Relaxed structures: Pm-3m NbRh3(110) on Fd-3m La2Zr2O7(110)

4 cells of NbRh3(110) on 1 of La2Zr2O7(110), with [001] along [1-10]; the film is strained by −1.2% and −1.2% in the plane and +1.1% along its normal. The learned potential PET-MAD placed the film on the substrate, for up to three pairs of terminations. DFT then relaxed up to 6 Å on each side of the interface, with the rest of the substrate held and the rest of the film rigid, and the same atoms of each slab alone.

The interface (20 La, 20 Nb, 70 O, 60 Rh and 20 Zr atoms), relaxed in r2SCAN+rVV10:
190
Lattice="7.6252 0 0 0 10.7837 0 0 0 48" pbc="T T F"
O 1.7 8.136 7.432
O 5.925 8.134 7.437
La 3.809 9.623 7.66
Zr 0 9.255 7.757
O 1.493 0.008 7.984
O 6.132 0.007 7.983
O 3.814 0.68 9.305
La 1.927 6.744 9.437
La 5.697 6.744 9.432
O 0 2.134 9.526
O 3.813 5.228 9.515
O 3.81 8.34 9.471
Zr 1.81 1.202 9.601
Zr 5.815 1.199 9.6
O 0 5.549 9.584
O 0.003 8.571 9.59
O 2.254 2.711 10.977
O 5.368 2.712 10.973
O 1.597 10.747 11.123
O 6.027 10.748 11.124
Zr 3.811 4.118 11.283
La 7.624 4.053 11.278
La 3.812 9.314 11.513
Zr 0 9.361 11.504
O 2.242 5.39 11.787
O 5.381 5.387 11.792
O 1.597 8.108 11.765
O 6.028 8.105 11.761
O 3.813 0 13.323
La 1.906 1.348 13.323
La 5.719 1.348 13.323
O 0 2.696 13.323
O 3.813 3.158 13.323
O 0 5.854 13.323
Zr 1.906 6.74 13.323
Zr 5.719 6.74 13.323
O 3.813 7.626 13.323
O 0 10.322 13.323
O 2.233 5.392 14.902
O 5.392 5.392 14.902
O 1.579 8.088 14.902
O 6.046 8.088 14.902
La 0 4.044 15.229
Zr 3.813 4.044 15.229
Zr 0 9.436 15.229
La 3.813 9.436 15.229
O 1.579 0 15.556
O 6.046 0 15.556
O 2.233 2.696 15.556
O 5.392 2.696 15.556
O 3.813 0.462 17.135
Zr 1.906 1.348 17.135
Zr 5.719 1.348 17.135
O 0 2.234 17.135
O 3.813 4.93 17.135
O 0 5.392 17.135
La 1.906 6.74 17.135
La 5.719 6.74 17.135
O 3.813 8.088 17.135
O 0 8.55 17.135
O 1.579 0 18.715
O 6.046 0 18.715
O 2.233 2.696 18.715
O 5.392 2.696 18.715
La 0 4.044 19.041
Zr 3.813 4.044 19.041
Zr 0 9.436 19.041
La 3.813 9.436 19.041
O 2.233 5.392 19.368
O 5.392 5.392 19.368
O 1.579 8.088 19.368
O 6.046 8.088 19.368
O 3.813 0 20.948
La 1.906 1.348 20.948
La 5.719 1.348 20.948
O 0 2.696 20.948
O 3.813 3.158 20.948
O 0 5.854 20.948
Zr 1.906 6.74 20.948
Zr 5.719 6.74 20.948
O 3.813 7.626 20.948
O 0 10.322 20.948
O 2.259 5.342 22.467
O 5.367 5.342 22.467
O 1.484 8.032 22.647
O 6.141 8.032 22.647
La 3.813 9.354 22.817
Zr 0 9.479 22.81
Zr 3.813 4.02 22.915
La 0 4.063 22.92
O 1.741 10.736 22.933
O 5.884 10.736 22.933
O 2.245 2.639 23.256
O 5.38 2.639 23.256
Zr 1.732 1.155 24.547
Zr 5.892 1.155 24.547
O 0 2.216 24.582
O 0 5.587 24.596
O 3.812 0.485 24.711
O 3.812 5.032 24.72
La 2.022 6.531 24.788
La 5.603 6.531 24.788
O 3.812 8.15 24.791
O 0 10.273 24.804
La 3.811 9.754 26.548
O 1.701 0.764 26.622
O 5.923 0.763 26.622
O 1.514 8.211 26.6
O 6.11 8.211 26.6
Zr 7.624 9.826 26.907
Nb 1.867 1.878 28.371
Nb 5.757 1.877 28.371
Rh 1.891 4.65 28.37
Rh 5.731 4.651 28.37
Nb 1.825 7.389 28.415
Nb 5.798 7.389 28.415
Rh 1.928 10.041 28.743
Rh 5.695 10.041 28.743
Rh 3.811 3.293 29.558
Rh 7.624 3.297 29.6
Rh 3.811 5.98 29.599
Rh 7.624 5.979 29.637
Rh 3.811 0.7 29.702
Rh 7.624 0.669 29.712
Rh 3.811 8.574 29.696
Rh 7.624 8.63 29.753
Rh 1.906 1.973 31.099
Rh 5.716 1.973 31.099
Nb 1.928 4.642 31.066
Nb 5.694 4.642 31.066
Rh 1.908 7.318 31.132
Rh 5.714 7.318 31.132
Nb 1.917 10.032 31.225
Nb 5.706 10.032 31.225
Rh 3.811 0.626 32.506
Rh 7.624 0.625 32.504
Rh 3.811 3.303 32.478
Rh 7.624 3.305 32.477
Rh 3.811 5.982 32.485
Rh 7.624 5.979 32.484
Rh 3.811 8.669 32.511
Rh 7.624 8.669 32.516
Nb 1.905 1.948 33.873
Nb 5.718 1.948 33.873
Rh 1.905 4.644 33.873
Rh 5.718 4.644 33.873
Nb 1.905 7.34 33.873
Nb 5.718 7.34 33.873
Rh 1.905 10.036 33.873
Rh 5.718 10.036 33.873
Rh 3.811 0.6 35.252
Rh 7.624 0.6 35.252
Rh 3.812 3.296 35.251
Rh 7.624 3.296 35.251
Rh 3.811 5.992 35.252
Rh 7.624 5.992 35.252
Rh 3.812 8.688 35.251
Rh 7.624 8.688 35.251
Rh 1.906 1.948 36.596
Rh 5.718 1.948 36.596
Nb 1.905 4.646 36.631
Nb 5.718 4.646 36.631
Rh 1.906 7.34 36.596
Rh 5.718 7.34 36.596
Nb 1.905 10.038 36.631
Nb 5.718 10.038 36.631
Rh -0.001 0.602 37.966
Rh 3.812 0.602 37.966
Rh 3.811 3.293 37.968
Rh 7.624 3.293 37.968
Rh -0.001 5.994 37.966
Rh 3.812 5.994 37.966
Rh 3.811 8.685 37.968
Rh 7.624 8.685 37.968
Rh 1.906 4.645 39.297
Rh 5.719 4.645 39.297
Rh 1.906 10.037 39.297
Rh 5.719 10.037 39.297
Nb 1.905 1.949 39.408
Nb 5.718 1.949 39.408
Nb 1.905 7.341 39.408
Nb 5.718 7.341 39.408
Rh 0.002 0.614 40.607
Rh 3.814 0.614 40.607
Rh 0 3.276 40.608
Rh 3.813 3.276 40.608
Rh 0.002 6.006 40.607
Rh 3.814 6.006 40.607
Rh 0 8.668 40.608
Rh 3.813 8.668 40.608

The strained slab of Pm-3m NbRh3(110) alone (20 Nb and 60 Rh atoms), relaxed in r2SCAN+rVV10:
80
Lattice="7.6252 0 0 0 10.7837 0 0 0 25.6" pbc="T T F"
Rh 1.905 4.675 6.71
Rh 5.717 4.675 6.71
Rh 1.905 10.067 6.71
Rh 5.717 10.067 6.71
Nb 1.905 1.979 6.826
Nb 5.717 1.979 6.826
Nb 1.905 7.371 6.826
Nb 5.717 7.371 6.826
Rh 3.811 0.632 7.913
Rh 7.624 0.632 7.913
Rh 3.811 3.325 7.912
Rh 7.624 3.325 7.912
Rh 3.811 6.024 7.913
Rh 7.624 6.024 7.913
Rh 3.811 8.717 7.912
Rh 7.624 8.717 7.912
Rh 1.905 1.979 9.342
Rh 5.717 1.979 9.342
Rh 1.905 7.371 9.342
Rh 5.717 7.371 9.342
Nb 1.905 4.675 9.382
Nb 5.717 4.675 9.382
Nb 1.905 10.067 9.382
Nb 5.717 10.067 9.382
Rh 3.811 0.639 10.751
Rh 7.624 0.639 10.751
Rh 3.811 3.32 10.751
Rh 7.624 3.32 10.751
Rh 3.811 6.031 10.751
Rh 7.624 6.031 10.751
Rh 3.811 8.711 10.751
Rh 7.624 8.711 10.751
Nb 1.905 1.979 12.13
Nb 5.718 1.979 12.13
Rh 1.905 4.675 12.13
Rh 5.717 4.675 12.13
Nb 1.905 7.371 12.13
Nb 5.718 7.371 12.13
Rh 1.905 10.067 12.13
Rh 5.717 10.067 12.13
Rh 3.811 0.631 13.51
Rh 7.623 0.631 13.51
Rh 3.811 3.327 13.508
Rh 7.624 3.327 13.508
Rh 3.811 6.023 13.51
Rh 7.623 6.023 13.51
Rh 3.811 8.719 13.508
Rh 7.624 8.719 13.508
Rh 1.905 1.979 14.853
Rh 5.718 1.979 14.853
Nb 1.905 4.677 14.888
Nb 5.717 4.677 14.888
Rh 1.905 7.371 14.853
Rh 5.718 7.371 14.853
Nb 1.905 10.068 14.888
Nb 5.717 10.068 14.888
Rh 3.812 0.633 16.224
Rh 7.624 0.633 16.224
Rh 3.811 3.324 16.225
Rh 7.624 3.324 16.225
Rh 3.812 6.025 16.224
Rh 7.624 6.025 16.224
Rh 3.811 8.716 16.225
Rh 7.624 8.716 16.225
Rh 1.906 4.676 17.554
Rh 5.718 4.676 17.554
Rh 1.906 10.068 17.554
Rh 5.718 10.068 17.554
Nb 1.905 1.98 17.666
Nb 5.717 1.98 17.666
Nb 1.905 7.371 17.666
Nb 5.717 7.371 17.666
Rh 0.001 0.645 18.865
Rh 3.814 0.645 18.865
Rh 0 3.307 18.865
Rh 3.812 3.307 18.865
Rh 0.001 6.037 18.865
Rh 3.814 6.037 18.865
Rh 0 8.699 18.865
Rh 3.812 8.699 18.865

The interface (20 La, 20 Nb, 70 O, 60 Rh and 20 Zr atoms), relaxed in r2SCAN+rVV10:
190
Lattice="7.6252 0 0 0 10.7837 0 0 0 48" pbc="T T F"
O 1.7 8.136 7.279
O 5.925 8.134 7.284
La 3.809 9.623 7.507
Zr 0 9.255 7.604
O 1.493 0.008 7.831
O 6.132 0.007 7.83
O 3.814 0.68 9.152
La 1.927 6.744 9.284
La 5.697 6.744 9.279
O 3.81 8.34 9.318
Zr 1.81 1.202 9.448
Zr 5.815 1.199 9.447
O 0 2.134 9.373
O 3.813 5.228 9.362
O 0 5.549 9.431
O 0.003 8.571 9.438
O 2.254 2.711 10.824
O 5.368 2.712 10.82
O 1.597 10.747 10.97
O 6.027 10.748 10.972
Zr 3.811 4.118 11.13
La 7.624 4.053 11.125
La 3.812 9.314 11.36
Zr 0 9.361 11.351
O 2.242 5.39 11.634
O 5.381 5.387 11.639
O 1.597 8.108 11.612
O 6.028 8.105 11.608
O 3.813 0 13.17
La 1.906 1.348 13.17
La 5.719 1.348 13.17
O 0 2.696 13.17
O 3.813 3.158 13.17
O 0 5.854 13.17
Zr 1.906 6.74 13.17
Zr 5.719 6.74 13.17
O 3.813 7.626 13.17
O 0 10.322 13.17
O 2.233 5.392 14.749
O 5.392 5.392 14.749
O 1.579 8.088 14.749
O 6.046 8.088 14.749
La 0 4.044 15.076
Zr 3.813 4.044 15.076
Zr 0 9.436 15.076
La 3.813 9.436 15.076
O 1.579 0 15.403
O 6.046 0 15.403
O 2.233 2.696 15.403
O 5.392 2.696 15.403
O 3.813 0.462 16.982
Zr 1.906 1.348 16.982
Zr 5.719 1.348 16.982
O 0 2.234 16.982
O 3.813 4.93 16.982
O 0 5.392 16.982
La 1.906 6.74 16.982
La 5.719 6.74 16.982
O 3.813 8.088 16.982
O 0 8.55 16.982
O 1.579 0 18.562
O 6.046 0 18.562
O 2.233 2.696 18.562
O 5.392 2.696 18.562
La 0 4.044 18.889
Zr 3.813 4.044 18.889
Zr 0 9.436 18.889
La 3.813 9.436 18.889
O 2.233 5.392 19.215
O 5.392 5.392 19.215
O 1.579 8.088 19.215
O 6.046 8.088 19.215
O 3.813 0 20.795
La 1.906 1.348 20.795
La 5.719 1.348 20.795
O 0 2.696 20.795
O 3.813 3.158 20.795
O 0 5.854 20.795
Zr 1.906 6.74 20.795
Zr 5.719 6.74 20.795
O 3.813 7.626 20.795
O 0 10.322 20.795
O 2.259 5.383 22.345
O 5.366 5.383 22.345
O 1.562 8.117 22.322
O 6.063 8.117 22.322
La 3.812 9.294 22.567
Zr 0 9.414 22.726
La 0 4.041 22.818
Zr 3.812 4.067 22.827
O 1.659 0.008 23.031
O 5.967 0.008 23.031
O 2.185 2.717 23.088
O 5.44 2.717 23.088
La 1.932 6.668 24.522
La 5.693 6.668 24.522
O 3.812 8.197 24.508
O 0 8.437 24.545
Zr 1.833 1.301 24.577
Zr 5.792 1.301 24.577
O 3.812 5.102 24.633
O 0 5.406 24.647
O 0 2.143 24.789
O 3.812 1.133 25.126
O 1.489 10.498 25.832
O 6.135 10.498 25.832
La 3.812 9.524 26.434
Zr 0 9.201 26.481
O 1.758 7.866 26.624
O 5.867 7.866 26.624
Rh 7.624 1.204 27.279
Rh 3.812 1.497 27.325
Rh 3.812 5.931 27.274
Rh 7.624 6.154 27.274
Nb 1.836 2.284 28.632
Nb 5.787 2.284 28.632
Rh 1.882 4.829 28.615
Rh 5.741 4.829 28.615
Nb 1.923 7.524 28.578
Nb 5.7 7.524 28.578
Rh 1.881 10.346 28.662
Rh 5.741 10.346 28.662
Rh 3.811 8.909 29.845
Rh 7.624 8.89 29.834
Rh 3.812 0.855 29.94
Rh 3.811 6.213 29.895
Rh 7.624 6.215 29.906
Rh 7.624 0.859 29.978
Rh 3.812 3.531 30.005
Rh 7.624 3.551 30.033
Nb 1.919 4.845 31.32
Nb 5.704 4.845 31.32
Rh 1.907 7.559 31.312
Rh 5.715 7.559 31.312
Nb 1.915 10.243 31.268
Nb 5.708 10.243 31.268
Rh 1.906 2.16 31.36
Rh 5.717 2.16 31.36
Rh 3.811 0.797 32.698
Rh 7.624 0.798 32.706
Rh 3.812 3.501 32.71
Rh 7.624 3.502 32.718
Rh 3.811 6.205 32.688
Rh 7.624 6.204 32.691
Rh 3.812 8.885 32.679
Rh 7.624 8.885 32.674
Nb 1.905 2.146 34.066
Nb 5.718 2.146 34.066
Rh 1.905 4.842 34.066
Rh 5.718 4.842 34.066
Nb 1.905 7.538 34.066
Nb 5.718 7.538 34.066
Rh 1.905 10.233 34.066
Rh 5.718 10.233 34.066
Rh 3.812 0.799 35.427
Rh 7.624 0.799 35.427
Rh 3.811 3.491 35.418
Rh 7.624 3.491 35.418
Rh 3.812 6.191 35.427
Rh 7.624 6.191 35.427
Rh 3.811 8.882 35.418
Rh 7.624 8.882 35.418
Rh 1.905 2.153 36.799
Rh 5.718 2.153 36.799
Nb 1.905 4.844 36.823
Nb 5.718 4.844 36.823
Rh 1.905 7.545 36.799
Rh 5.718 7.545 36.799
Nb 1.905 10.236 36.823
Nb 5.718 10.236 36.823
Rh -0.001 3.528 38.148
Rh 3.812 3.528 38.148
Rh -0.001 8.919 38.148
Rh 3.812 8.919 38.148
Rh 0 0.817 38.164
Rh 3.812 0.817 38.164
Rh 0 6.209 38.164
Rh 3.812 6.209 38.164
Nb 1.904 2.231 39.517
Nb 5.717 2.231 39.517
Rh 1.906 4.855 39.494
Rh 5.719 4.855 39.494
Nb 1.904 7.623 39.517
Nb 5.717 7.623 39.517
Rh 1.906 10.246 39.494
Rh 5.719 10.246 39.494
Rh 0.001 1.139 40.744
Rh 3.814 1.139 40.744
Rh 0.001 6.531 40.744
Rh 3.814 6.531 40.744

The strained slab of Pm-3m NbRh3(110) alone (20 Nb and 60 Rh atoms), relaxed in r2SCAN+rVV10:
80
Lattice="7.6252 0 0 0 10.7837 0 0 0 26.88" pbc="T T F"
Rh 0 1.09 6.742
Rh 3.812 1.097 6.744
Rh -0.001 6.486 6.743
Rh 3.813 6.486 6.743
Nb 1.902 2.234 7.971
Nb 5.719 2.235 7.971
Rh 1.904 4.848 8.004
Rh 5.717 4.848 8.004
Nb 1.904 7.626 7.971
Nb 5.717 7.626 7.971
Rh 1.905 10.24 8.004
Rh 5.716 10.24 8.004
Rh 3.811 0.807 9.329
Rh 7.623 0.807 9.328
Rh 3.811 3.522 9.338
Rh 7.623 3.523 9.339
Rh 3.811 6.199 9.328
Rh 7.623 6.199 9.328
Rh 3.811 8.914 9.339
Rh 7.623 8.915 9.339
Rh 1.904 2.159 10.691
Rh 5.717 2.159 10.691
Nb 1.905 4.848 10.679
Nb 5.716 4.848 10.678
Rh 1.904 7.551 10.691
Rh 5.717 7.551 10.691
Nb 1.904 10.24 10.679
Nb 5.717 10.24 10.679
Rh 3.81 0.797 12.082
Rh 7.623 0.797 12.082
Rh 3.81 3.484 12.078
Rh 7.623 3.484 12.078
Rh 3.81 6.189 12.082
Rh 7.623 6.189 12.082
Rh 3.81 8.876 12.078
Rh 7.623 8.876 12.078
Nb 1.904 2.14 13.443
Nb 5.717 2.14 13.443
Rh 1.904 4.835 13.443
Rh 5.717 4.835 13.443
Nb 1.904 7.531 13.443
Nb 5.717 7.531 13.443
Rh 1.904 10.227 13.443
Rh 5.717 10.227 13.443
Rh 3.811 0.792 14.805
Rh 7.623 0.792 14.805
Rh 3.81 3.484 14.796
Rh 7.622 3.484 14.796
Rh 3.811 6.184 14.805
Rh 7.623 6.184 14.805
Rh 3.81 8.876 14.796
Rh 7.622 8.876 14.796
Rh 1.904 2.146 16.177
Rh 5.717 2.146 16.177
Nb 1.904 4.837 16.2
Nb 5.716 4.837 16.2
Rh 1.904 7.538 16.177
Rh 5.717 7.538 16.177
Nb 1.904 10.229 16.2
Nb 5.716 10.229 16.2
Rh 3.811 0.811 17.542
Rh 7.624 0.811 17.542
Rh 3.811 3.521 17.526
Rh 7.623 3.521 17.526
Rh 3.811 6.202 17.542
Rh 7.624 6.202 17.542
Rh 3.811 8.913 17.526
Rh 7.623 8.913 17.526
Nb 1.903 2.225 18.895
Nb 5.715 2.225 18.895
Rh 1.905 4.848 18.871
Rh 5.717 4.848 18.871
Nb 1.903 7.617 18.895
Nb 5.715 7.617 18.895
Rh 1.905 10.24 18.871
Rh 5.717 10.24 18.871
Rh 0 1.133 20.122
Rh 3.812 1.133 20.122
Rh 0 6.525 20.122
Rh 3.812 6.525 20.122

The interface (20 La, 20 Nb, 70 O, 60 Rh and 20 Zr atoms), relaxed in r2SCAN+rVV10:
190
Lattice="7.6252 0 0 0 10.7837 0 0 0 48" pbc="T T F"
O 1.7 8.136 7.338
O 5.925 8.134 7.344
La 3.809 9.623 7.567
Zr 0 9.255 7.664
O 1.493 0.008 7.891
O 6.132 0.007 7.89
O 3.814 0.68 9.212
La 1.927 6.744 9.344
La 5.697 6.744 9.338
O 0 2.134 9.432
O 3.813 5.228 9.421
O 3.81 8.34 9.377
Zr 1.81 1.202 9.507
Zr 5.815 1.199 9.506
O 0 5.549 9.49
O 0.003 8.571 9.497
O 2.254 2.711 10.883
O 5.368 2.712 10.879
O 1.597 10.747 11.029
O 6.027 10.748 11.031
Zr 3.811 4.118 11.19
La 7.624 4.053 11.184
La 3.812 9.314 11.419
Zr 0 9.361 11.41
O 2.242 5.39 11.694
O 5.381 5.387 11.699
O 1.597 8.108 11.672
O 6.028 8.105 11.667
O 3.813 0 13.229
La 1.906 1.348 13.229
La 5.719 1.348 13.229
O 0 2.696 13.229
O 3.813 3.158 13.229
O 0 5.854 13.229
Zr 1.906 6.74 13.229
Zr 5.719 6.74 13.229
O 3.813 7.626 13.229
O 0 10.322 13.229
O 2.233 5.392 14.809
O 5.392 5.392 14.809
O 1.579 8.088 14.809
O 6.046 8.088 14.809
La 0 4.044 15.136
Zr 3.813 4.044 15.136
Zr 0 9.436 15.136
La 3.813 9.436 15.136
O 1.579 0 15.462
O 6.046 0 15.462
O 2.233 2.696 15.462
O 5.392 2.696 15.462
O 3.813 0.462 17.042
Zr 1.906 1.348 17.042
Zr 5.719 1.348 17.042
O 0 2.234 17.042
O 3.813 4.93 17.042
O 0 5.392 17.042
La 1.906 6.74 17.042
La 5.719 6.74 17.042
O 3.813 8.088 17.042
O 0 8.55 17.042
O 1.579 0 18.621
O 6.046 0 18.621
O 2.233 2.696 18.621
O 5.392 2.696 18.621
La 0 4.044 18.948
Zr 3.813 4.044 18.948
Zr 0 9.436 18.948
La 3.813 9.436 18.948
O 2.233 5.392 19.275
O 5.392 5.392 19.275
O 1.579 8.088 19.275
O 6.046 8.088 19.275
O 3.813 0 20.854
La 1.906 1.348 20.854
La 5.719 1.348 20.854
O 0 2.696 20.854
O 3.813 3.158 20.854
O 0 5.854 20.854
Zr 1.906 6.74 20.854
Zr 5.719 6.74 20.854
O 3.813 7.626 20.854
O 0 10.322 20.854
O 2.234 5.369 22.39
O 5.392 5.37 22.39
O 1.58 8.085 22.431
O 6.046 8.085 22.431
Zr 0.001 9.364 22.72
La 3.813 9.35 22.702
La 0.001 4.04 22.889
Zr 3.813 4.106 22.876
O 1.608 10.766 23.069
O 6.019 10.766 23.069
O 2.253 2.706 23.217
O 5.374 2.707 23.217
Zr 1.832 1.231 24.581
Zr 5.796 1.231 24.581
O 3.813 5.163 24.64
O 0.001 5.508 24.593
O 3.814 8.221 24.634
O 0.002 8.742 24.643
O 0.001 2.106 24.656
La 1.945 6.692 24.661
La 5.681 6.692 24.661
O 3.814 0.6 24.781
O 1.516 0.08 26.302
O 6.114 0.081 26.302
La 3.816 9.61 26.512
O 1.72 8.112 26.571
O 5.91 8.112 26.57
Zr 0.003 9.326 26.576
Rh 1.822 0.158 28.479
Rh 5.814 0.158 28.479
Rh 1.924 2.798 28.564
Rh 5.714 2.798 28.564
Rh 1.92 5.48 28.577
Rh 5.717 5.48 28.577
Rh 1.888 8.117 28.589
Rh 5.748 8.117 28.589
Nb 3.818 1.44 29.77
Nb 0.006 1.462 29.806
Nb 0.006 6.828 29.827
Nb 3.818 6.829 29.829
Rh 0.006 4.141 29.898
Rh 3.819 4.14 29.909
Rh 0.006 9.522 29.904
Rh 3.818 9.54 29.863
Rh 1.916 0.117 31.196
Rh 5.721 0.117 31.196
Rh 1.917 2.795 31.234
Rh 5.72 2.795 31.234
Rh 1.915 5.482 31.244
Rh 5.722 5.482 31.244
Rh 1.919 8.18 31.248
Rh 5.718 8.18 31.248
Rh 0.006 1.442 32.585
Rh 3.818 1.443 32.584
Nb 0.006 4.139 32.582
Nb 3.819 4.143 32.591
Rh 0.006 6.843 32.597
Rh 3.818 6.841 32.601
Nb 0.006 9.538 32.567
Nb 3.818 9.542 32.555
Rh 1.913 0.099 33.957
Rh 5.725 0.099 33.957
Rh 1.912 2.795 33.959
Rh 5.724 2.795 33.959
Rh 1.913 5.49 33.957
Rh 5.725 5.49 33.957
Rh 1.912 8.186 33.959
Rh 5.724 8.186 33.959
Nb 0.006 1.446 35.337
Nb 3.819 1.446 35.337
Rh 0.006 4.143 35.337
Rh 3.818 4.143 35.337
Nb 0.006 6.838 35.337
Nb 3.819 6.838 35.337
Rh 0.006 9.534 35.337
Rh 3.818 9.534 35.337
Rh 1.912 0.096 36.712
Rh 5.724 0.096 36.712
Rh 1.913 2.792 36.71
Rh 5.725 2.792 36.71
Rh 1.912 5.488 36.712
Rh 5.724 5.488 36.712
Rh 1.913 8.184 36.71
Rh 5.725 8.184 36.71
Rh 0.005 1.443 38.106
Rh 3.818 1.443 38.106
Nb 0.005 4.142 38.085
Nb 3.818 4.142 38.085
Rh 0.005 6.835 38.106
Rh 3.818 6.835 38.106
Nb 0.005 9.534 38.085
Nb 3.818 9.534 38.085
Rh 1.912 0.107 39.52
Rh 5.725 0.107 39.52
Rh 1.911 2.777 39.52
Rh 5.724 2.777 39.52
Rh 1.912 5.499 39.52
Rh 5.725 5.499 39.52
Rh 1.911 8.169 39.52
Rh 5.724 8.169 39.52
Nb 0.006 1.444 40.654
Nb 3.819 1.444 40.654
Rh 0.004 4.136 40.731
Rh 3.817 4.136 40.731
Nb 0.006 6.836 40.654
Nb 3.819 6.836 40.654
Rh 0.004 9.527 40.731
Rh 3.817 9.527 40.731

The strained slab of Pm-3m NbRh3(110) alone (20 Nb and 60 Rh atoms), relaxed in r2SCAN+rVV10:
80
Lattice="7.6252 0 0 0 10.7837 0 0 0 25.6" pbc="T T F"
Rh 1.917 0.138 6.716
Rh 5.73 0.138 6.716
Rh 1.917 2.795 6.716
Rh 5.73 2.795 6.716
Rh 1.917 5.529 6.716
Rh 5.73 5.529 6.716
Rh 1.917 8.187 6.716
Rh 5.73 8.187 6.716
Nb 0.01 1.466 7.927
Nb 3.823 1.467 7.927
Nb 0.01 6.858 7.927
Nb 3.823 6.859 7.927
Rh 0.011 4.162 8.042
Rh 3.824 4.162 8.042
Rh 0.011 9.554 8.042
Rh 3.824 9.554 8.042
Rh 1.917 0.119 9.376
Rh 5.73 0.119 9.376
Rh 1.917 2.814 9.376
Rh 5.73 2.814 9.376
Rh 1.917 5.511 9.376
Rh 5.73 5.511 9.376
Rh 1.917 8.206 9.376
Rh 5.73 8.206 9.376
Rh 0.011 1.466 10.731
Rh 3.824 1.466 10.731
Nb 0.011 4.163 10.719
Nb 3.823 4.162 10.718
Rh 0.011 6.858 10.731
Rh 3.824 6.858 10.731
Nb 0.011 9.555 10.719
Nb 3.823 9.554 10.718
Rh 1.917 0.118 12.091
Rh 5.73 0.118 12.091
Rh 1.917 2.814 12.093
Rh 5.729 2.814 12.093
Rh 1.917 5.51 12.091
Rh 5.73 5.51 12.091
Rh 1.917 8.206 12.093
Rh 5.729 8.206 12.093
Nb 0.011 1.466 13.471
Nb 3.824 1.466 13.471
Rh 0.011 4.162 13.471
Rh 3.823 4.162 13.471
Nb 0.011 6.858 13.471
Nb 3.824 6.858 13.471
Rh 0.011 9.554 13.471
Rh 3.823 9.554 13.471
Rh 1.917 0.116 14.846
Rh 5.729 0.116 14.846
Rh 1.917 2.811 14.844
Rh 5.73 2.811 14.844
Rh 1.917 5.508 14.846
Rh 5.729 5.508 14.846
Rh 1.917 8.203 14.844
Rh 5.73 8.203 14.844
Rh 0.01 1.462 16.24
Rh 3.823 1.462 16.24
Nb 0.01 4.162 16.219
Nb 3.823 4.162 16.219
Rh 0.01 6.854 16.24
Rh 3.823 6.854 16.24
Nb 0.01 9.554 16.219
Nb 3.823 9.554 16.219
Rh 1.917 0.127 17.654
Rh 5.73 0.127 17.654
Rh 1.916 2.797 17.654
Rh 5.729 2.797 17.654
Rh 1.917 5.519 17.654
Rh 5.73 5.519 17.654
Rh 1.916 8.189 17.654
Rh 5.729 8.189 17.654
Nb 0.011 1.464 18.789
Nb 3.824 1.464 18.789
Nb 0.011 6.856 18.789
Nb 3.824 6.856 18.789
Rh 0.009 4.155 18.865
Rh 3.822 4.155 18.865
Rh 0.009 9.547 18.865
Rh 3.822 9.547 18.865
